Relaxed surfaces of Sc2MoO6 (P321)

Miller indices refer to the conventional cell with roughly a = 8.7 Å, c = 4.8 Å. A slab's termination, or an adsorbate's site, needn't be the most stable one. Unless it was free, the lattice is the bulk crystal's, which may come from another functional.

A (11-20) slab with H added as an adsorbate (1 H, 12 Mo, 72 O and 24 Sc atoms, net moment 1 μB), relaxed in r2SCAN+U with the first 36 atoms held:
109
Lattice="9.5372 0 0 0 15.1023 0 0 0 22.6233" pbc="T T F"
O 3.673 0.643 6.431
O 8.436 0.646 6.429
Sc 2.387 7.551 6.412
Sc 7.154 7.55 6.409
O 1.099 14.463 6.432
O 5.872 14.46 6.43
O 3.357 5.843 6.473
O 8.127 5.845 6.476
O 1.414 9.257 6.473
O 6.181 9.256 6.475
O 1.579 3.869 6.624
O 6.342 3.878 6.619
O 3.189 11.233 6.623
O 7.963 11.226 6.62
Sc 2.559 2.168 7.03
Sc 7.318 2.177 7.013
Sc 2.208 12.935 7.032
Sc 6.985 12.926 7.017
Mo 9.532 0.003 7.749
O 1.235 6.582 7.669
O 6.003 6.583 7.668
O 3.535 8.52 7.668
O 8.303 8.518 7.669
Mo 4.773 15.101 7.749
Mo 2.393 5 7.82
Mo 7.161 5.002 7.822
Mo 2.376 10.103 7.821
Mo 7.145 10.101 7.823
O 3.632 3.483 7.973
O 8.393 3.478 7.971
O 1.135 11.619 7.973
O 5.91 11.623 7.971
O 1.047 1.549 8.065
O 5.818 1.548 8.062
O 3.723 13.555 8.063
O 8.488 13.555 8.061
O 3.641 1.058 8.985
O 1.128 14.039 8.981
O 8.428 0.971 9.142
O 5.88 14.129 9.141
O 3.425 5.931 9.201
O 8.207 5.873 9.227
Sc 0.022 7.518 9.249
O 1.349 9.165 9.2
O 6.118 9.23 9.236
O 6.15 4.25 9.322
O 1.329 4.341 9.318
Sc 4.752 7.587 9.254
O 3.433 10.767 9.323
O 8.151 10.849 9.332
Sc 9.506 2.826 9.605
Sc 4.803 12.285 9.603
Sc 4.769 2.758 9.668
Sc 9.524 12.343 9.662
Sc 2.373 0.011 10.108
Sc 7.147 0.009 10.435
O 1.318 1.789 10.797
Sc 2.393 5.35 10.834
O 5.743 6.684 10.831
Sc 2.402 9.734 10.815
O 3.436 13.311 10.799
Sc 7.136 5.262 10.856
O 0.965 6.777 10.941
O 8.639 8.443 10.903
Sc 7.178 9.818 10.884
O 3.868 8.382 10.953
O 3.697 3.635 11.123
O 1.026 11.398 11.105
O 5.96 1.572 11.177
O 8.33 13.541 11.18
O 8.539 3.643 11.286
O 5.763 11.468 11.279
O 3.358 0.882 11.676
O 1.386 14.204 11.662
O 8.3 1.007 12.07
O 5.988 14.115 12.065
O 6.242 3.928 12.333
O 8.188 6.247 12.318
Mo 2.162 2.161 12.446
O 3.412 6.022 12.394
O 6.139 8.926 12.423
O 8.052 11.195 12.353
Mo 2.596 12.956 12.444
O 1.571 3.919 12.518
Mo 4.93 7.366 12.5
Mo 9.506 7.688 12.536
O 1.431 9.022 12.459
O 3.152 11.186 12.511
Mo 7.34 2.461 12.712
Mo 6.966 12.677 12.713
Sc 4.892 0.583 12.789
Sc 9.407 14.547 12.792
Sc 4.354 4.363 12.911
Sc 0.399 10.747 12.888
Sc 9.346 4.768 12.986
Sc 4.95 10.396 12.958
O 1.144 1.169 13.467
O 3.67 2.464 13.541
O 1.069 12.626 13.522
O 3.605 13.936 13.476
O 5.511 6.159 13.629
H 2.978 8.649 13.567
O 8.823 8.925 13.591
O 0.705 6.483 13.664
O 3.939 8.719 13.708
O 6.319 1.583 13.865
O 8.413 3.238 13.913
O 5.874 11.914 13.904
O 7.976 13.56 13.87

A (11-20) slab (12 Mo, 72 O and 24 Sc atoms), relaxed in r2SCAN+U with the first 36 atoms held:
108
Lattice="9.5372 0 0 0 15.1023 0 0 0 22.6233" pbc="T T F"
O 3.673 0.643 6.431
O 8.436 0.646 6.429
Sc 2.387 7.551 6.412
Sc 7.154 7.55 6.409
O 1.099 14.463 6.432
O 5.872 14.46 6.43
O 3.357 5.843 6.473
O 8.127 5.845 6.476
O 1.414 9.257 6.473
O 6.181 9.256 6.475
O 1.579 3.869 6.624
O 6.342 3.878 6.619
O 3.189 11.233 6.623
O 7.963 11.226 6.62
Sc 2.559 2.168 7.03
Sc 7.318 2.177 7.013
Sc 2.208 12.935 7.032
Sc 6.985 12.926 7.017
Mo 9.532 0.003 7.749
O 1.235 6.582 7.669
O 6.003 6.583 7.668
O 3.535 8.52 7.668
O 8.303 8.518 7.669
Mo 4.773 15.101 7.749
Mo 2.393 5 7.82
Mo 7.161 5.002 7.822
Mo 2.376 10.103 7.821
Mo 7.145 10.101 7.823
O 3.632 3.483 7.973
O 8.393 3.478 7.971
O 1.135 11.619 7.973
O 5.91 11.623 7.971
O 1.047 1.549 8.065
O 5.818 1.548 8.062
O 3.723 13.555 8.063
O 8.488 13.555 8.061
O 3.642 1.056 8.989
O 1.128 14.045 8.987
O 8.427 0.97 9.145
O 5.882 14.13 9.142
O 3.418 5.93 9.205
O 8.19 5.878 9.232
O 1.351 9.172 9.205
O 6.116 9.223 9.232
O 1.328 4.327 9.315
O 6.146 4.255 9.325
Sc 0.021 7.512 9.262
Sc 4.747 7.591 9.264
O 3.439 10.777 9.315
O 8.157 10.848 9.326
Sc 9.496 2.819 9.606
Sc 4.809 12.285 9.606
Sc 4.776 2.759 9.663
Sc 9.528 12.344 9.663
Sc 2.38 0.006 10.119
Sc 7.153 -0.001 10.438
O 1.326 1.798 10.806
Sc 2.364 5.333 10.814
Sc 2.403 9.769 10.814
O 3.441 13.307 10.804
Sc 7.112 5.287 10.869
O 0.935 6.718 10.938
O 5.679 6.679 10.894
O 3.839 8.393 10.94
O 8.625 8.424 10.892
Sc 7.191 9.813 10.869
O 3.725 3.671 11.121
O 1.042 11.432 11.12
O 5.969 1.568 11.179
O 8.336 13.534 11.178
O 8.532 3.645 11.279
O 5.772 11.456 11.278
O 3.367 0.893 11.681
O 1.399 14.211 11.68
O 8.314 0.998 12.075
O 5.99 14.102 12.071
O 6.249 3.925 12.348
O 8.176 6.253 12.326
O 6.131 8.849 12.33
O 8.056 11.177 12.347
O 3.415 6.083 12.371
O 1.355 9.022 12.373
Mo 2.602 12.941 12.45
Mo 2.166 2.164 12.453
O 1.594 3.932 12.52
O 3.171 11.171 12.521
Mo 4.812 7.395 12.556
Mo 9.496 7.707 12.553
Mo 7.361 2.457 12.714
Mo 6.941 12.642 12.713
Sc 4.907 0.586 12.787
Sc 9.398 14.512 12.789
Sc 4.375 4.362 12.9
Sc 0.392 10.741 12.899
Sc 9.352 4.784 12.962
Sc 4.947 10.316 12.96
O 1.155 1.177 13.475
O 3.691 2.484 13.534
O 1.074 12.622 13.531
O 3.613 13.926 13.474
O 5.512 6.175 13.62
O 8.796 8.927 13.617
O 0.703 6.492 13.661
O 4.064 8.609 13.663
O 6.336 1.582 13.866
O 8.438 3.241 13.902
O 5.864 11.859 13.901
O 7.966 13.517 13.865
